Relaxed structures: Cmc21 Si2N2O(110) on R-3m Bi2Se3(0001)

3 cells of Si2N2O(110) on 5 of Bi2Se3(0001), with [1-12] along [10-10]; the film is strained by +3.2% and −5.0% in the plane and +1.2% along its normal. The learned potential PET-MAD placed the film on the substrate, for up to three pairs of terminations. DFT then relaxed up to 6 Å on each side of the interface, with the rest of the substrate held and the rest of the film rigid, and the same atoms of each slab alone.

The interface (30 Bi, 48 N, 24 O, 45 Se and 48 Si atoms), relaxed in r2SCAN+rVV10:
195
Lattice="0 7.1838 0 -10.3689 -3.5919 0 0 0 60.48" pbc="T T F"
Se -10.361 -3.585 7.394
Se -8.287 0.007 7.394
Se -4.139 0.007 7.394
Se -6.213 3.599 7.394
Se -2.066 3.599 7.394
Bi -8.289 -2.388 8.933
Bi -10.363 1.204 8.933
Bi -6.215 1.204 8.933
Bi -2.067 1.204 8.933
Bi -4.141 4.795 8.933
Se -10.364 -1.194 10.869
Se -6.216 -1.194 10.869
Se -8.29 2.398 10.869
Se -4.143 2.398 10.869
Se -2.069 5.99 10.869
Bi -8.295 0 12.788
Bi -4.148 0 12.788
Bi 0 0 12.788
Bi -6.221 3.592 12.788
Bi -2.074 3.592 12.788
Se -8.295 -2.395 14.347
Se -6.221 1.197 14.347
Se -2.074 1.197 14.347
Se -4.148 4.789 14.347
Se 0 4.789 14.347
Se -6.221 -1.197 17.094
Se -8.295 2.395 17.094
Se -4.148 2.395 17.094
Se 0 2.395 17.094
Se -2.074 5.986 17.094
Bi -8.295 0 18.653
Bi -4.148 0 18.653
Bi 0 0 18.653
Bi -6.221 3.592 18.653
Bi -2.074 3.592 18.653
Se -8.295 -2.395 20.588
Se -6.221 1.197 20.588
Se -2.074 1.197 20.588
Se -4.148 4.789 20.588
Se 0 4.789 20.588
Bi -6.221 -1.197 22.523
Bi -8.295 2.395 22.523
Bi -4.148 2.395 22.523
Bi 0 2.395 22.523
Bi -2.074 5.986 22.523
Se -8.295 0 24.082
Se -4.148 0 24.082
Se 0 0 24.082
Se -6.221 3.592 24.082
Se -2.074 3.592 24.082
Se -8.295 -2.395 26.829
Se -6.221 1.197 26.829
Se -2.074 1.197 26.829
Se -4.148 4.789 26.829
Se 0 4.789 26.829
Bi -6.221 -1.197 28.388
Bi -8.295 2.395 28.388
Bi -4.148 2.395 28.388
Bi 0 2.395 28.388
Bi -2.074 5.986 28.388
Se -8.341 0.022 30.249
Se -2.032 3.546 30.309
Se -6.188 3.57 30.28
Se -4.068 0.018 30.412
Se -0.038 0.043 30.355
Bi -2.093 1.107 32.132
Bi -8.218 -2.421 32.291
Bi -6.311 1.111 32.296
Bi -10.197 1.168 32.341
Bi -4.258 4.65 32.276
Se -2.115 5.912 33.744
Se -6.155 -1.246 33.837
Se -4.316 2.279 33.777
Se -10.088 -1.147 33.926
Se -8.262 2.463 33.884
N -7.45 0.434 35.84
N -0.483 0.452 35.863
N -4.006 4.216 35.982
Si -8.811 -0.446 36.059
Si -1.827 -0.446 36.05
Si -5.249 3.216 36.212
O -10.143 0.349 36.438
O -3.201 0.332 36.356
O -6.702 3.863 36.366
N -8.674 -1.845 36.985
N -5.204 1.742 36.991
N -1.754 5.39 37.066
Si -6.544 0.638 37.239
Si -9.993 -2.942 37.274
Si -3.06 4.292 37.349
Si -7.127 -2.263 37.581
Si -3.64 1.324 37.588
Si -0.21 4.954 37.641
N -6.047 -0.937 37.837
N -9.506 2.681 37.882
N -2.601 2.679 37.865
O -7.324 1.277 38.529
O -0.412 1.29 38.558
O -3.84 4.878 38.663
Si -4.789 -1.052 39.031
Si -8.226 2.528 39.02
Si -1.325 2.535 39.026
N -3.877 0.442 39.056
N -7.317 4.028 39.054
N -0.422 4.031 39.081
N -8.91 2.092 40.545
N -2.007 2.095 40.549
N -5.48 -1.472 40.554
Si -10.346 1.118 40.605
Si -3.436 1.117 40.595
Si -6.893 4.711 40.596
O -8.087 -1.551 41.155
O -4.631 2.041 41.155
O -1.175 5.632 41.155
N -10.195 -0.177 41.715
N -3.283 -0.177 41.715
N -6.739 3.415 41.715
Si -4.594 -1.256 42.018
Si -8.05 2.336 42.018
Si -1.138 2.336 42.018
Si -8.654 -0.597 42.326
Si -1.742 -0.597 42.326
Si -5.198 2.995 42.326
N -7.641 0.772 42.615
N -0.728 0.772 42.615
N -4.184 4.364 42.615
O -5.489 -0.639 43.213
O -8.945 2.953 43.213
O -2.033 2.953 43.213
Si -9.812 -2.979 43.746
Si -6.355 0.613 43.746
Si -2.899 4.205 43.746
N -8.888 -1.506 43.79
N -5.432 2.086 43.79
N -1.976 5.678 43.79
Si -8.431 -0.865 45.324
N -7.004 0.118 45.271
N -0.091 0.118 45.271
Si -4.974 2.727 45.324
N -3.548 3.71 45.271
Si -1.518 6.319 45.324
O -9.63 0.052 45.88
O -2.718 0.052 45.88
O -6.174 3.644 45.88
N -8.282 -2.165 46.44
N -4.826 1.427 46.44
N -1.37 5.019 46.44
Si -9.594 -3.244 46.743
Si -6.137 0.348 46.743
Si -2.681 3.94 46.743
Si -10.198 1.007 47.051
Si -3.285 1.007 47.051
Si -6.742 4.599 47.051
N -5.728 -1.216 47.34
N -9.184 2.376 47.34
N -2.271 2.376 47.34
O -7.032 0.965 47.939
O -0.12 0.965 47.939
O -3.576 4.557 47.939
Si -4.435 -1.364 48.466
N -3.506 0.102 48.511
Si -7.891 2.228 48.466
Si -0.978 2.228 48.466
N -6.962 3.694 48.511
N -0.05 3.694 48.511
Si -10.017 0.82 50.03
Si -3.104 0.82 50.03
N -8.563 1.782 49.997
N -1.65 1.782 49.997
Si -6.561 4.412 50.03
N -5.107 5.374 49.997
O -7.764 -1.782 50.449
O -4.308 1.81 50.449
O -0.852 5.402 50.449
N -9.878 -0.45 51.191
N -2.965 -0.45 51.191
N -6.421 3.141 51.191
Si -7.69 2.003 51.461
Si -0.777 2.003 51.461
Si -4.234 5.595 51.461
Si -8.303 -0.942 51.761
Si -4.847 2.65 51.761
Si -1.391 6.242 51.761
N -7.253 0.428 51.997
N -0.34 0.428 51.997
N -3.797 4.02 51.997
O -5.197 -1.107 52.712
O -8.653 2.485 52.712
O -1.741 2.485 52.712
Si -5.775 0.377 52.765
Si -9.232 3.969 52.765
Si -2.319 3.969 52.765
N -8.401 -1.895 53.122
N -4.944 1.697 53.122
N -1.488 5.289 53.122

The strained slab of Cmc21 Si2N2O(110) alone (48 N, 24 O and 48 Si atoms), relaxed in r2SCAN+rVV10:
120
Lattice="0 7.1838 0 -10.3689 -3.5919 0 0 0 30.24" pbc="T T F"
N -7.404 0.511 6.502
N -0.491 0.511 6.501
N -3.947 4.103 6.501
Si -8.696 -0.352 6.875
Si -1.783 -0.352 6.875
Si -5.239 3.239 6.875
O -10.139 0.296 6.994
O -3.226 0.296 6.994
O -6.682 3.887 6.994
N -8.635 -1.829 7.633
N -5.178 1.763 7.633
N -1.722 5.355 7.633
Si -9.952 -2.939 7.882
Si -6.495 0.652 7.882
Si -3.039 4.245 7.882
Si -7.083 -2.257 8.212
Si -3.627 1.335 8.212
Si -0.17 4.926 8.212
N -6.012 -0.931 8.473
N -9.469 2.661 8.473
N -2.556 2.661 8.473
O -7.271 1.273 9.193
O -0.358 1.273 9.193
O -3.815 4.865 9.193
Si -4.739 -1.069 9.634
Si -8.196 2.523 9.634
Si -1.283 2.523 9.634
N -3.831 0.431 9.672
N -7.287 4.023 9.672
N -0.374 4.023 9.672
N -5.428 -1.499 11.158
Si -10.312 1.111 11.208
Si -3.399 1.111 11.208
N -8.885 2.093 11.158
N -1.972 2.093 11.158
Si -6.856 4.703 11.208
O -8.053 -1.56 11.765
O -4.596 2.032 11.765
O -1.14 5.624 11.765
N -10.161 -0.185 12.324
N -3.248 -0.185 12.324
N -6.705 3.407 12.324
Si -4.56 -1.264 12.628
Si -8.016 2.328 12.628
Si -1.103 2.328 12.628
Si -8.62 -0.605 12.936
Si -5.164 2.987 12.936
Si -1.708 6.579 12.936
N -7.606 0.764 13.225
N -0.694 0.764 13.225
N -4.15 4.356 13.225
O -5.455 -0.647 13.823
O -8.911 2.945 13.823
O -1.998 2.945 13.823
Si -9.777 -2.987 14.356
N -8.854 -1.514 14.399
Si -6.321 0.605 14.356
N -5.397 2.078 14.399
Si -2.865 4.197 14.356
N -1.941 5.67 14.399
Si -8.396 -0.873 15.933
N -6.97 0.11 15.88
N -0.057 0.11 15.88
Si -4.94 2.719 15.933
N -3.513 3.702 15.88
Si -1.484 6.311 15.933
O -9.596 0.044 16.49
O -2.683 0.044 16.49
O -6.14 3.636 16.49
N -8.248 -2.173 17.049
N -4.792 1.419 17.049
N -1.335 5.011 17.049
Si -9.559 -3.252 17.353
Si -6.103 0.34 17.353
Si -2.647 3.932 17.353
Si -10.163 0.999 17.661
Si -3.251 0.999 17.661
Si -6.707 4.591 17.661
N -5.693 -1.224 17.95
N -9.15 2.367 17.95
N -2.237 2.368 17.95
O -6.998 0.957 18.548
O -0.085 0.957 18.548
O -3.542 4.549 18.548
Si -4.4 -1.372 19.076
N -3.472 0.094 19.12
Si -7.857 2.219 19.076
Si -0.944 2.219 19.076
N -6.928 3.686 19.12
N -0.015 3.686 19.12
Si -9.983 0.812 20.639
Si -3.07 0.812 20.639
N -8.529 1.774 20.607
N -1.616 1.774 20.607
Si -6.526 4.404 20.639
N -5.072 5.366 20.607
O -7.73 -1.79 21.058
O -4.274 1.802 21.058
O -0.817 5.394 21.058
N -9.843 -0.459 21.801
N -2.931 -0.459 21.801
N -6.387 3.133 21.801
Si -7.656 1.995 22.071
Si -0.743 1.995 22.071
Si -4.199 5.587 22.071
Si -8.269 -0.95 22.37
Si -4.813 2.641 22.37
Si -1.356 6.233 22.37
N -7.219 0.42 22.607
N -0.306 0.42 22.607
N -3.762 4.011 22.607
O -5.163 -1.115 23.321
O -8.619 2.477 23.321
O -1.707 2.477 23.321
Si -5.741 0.369 23.374
Si -9.197 3.961 23.374
Si -2.285 3.961 23.374
N -8.367 -1.903 23.732
N -4.91 1.689 23.732
N -1.454 5.28 23.732
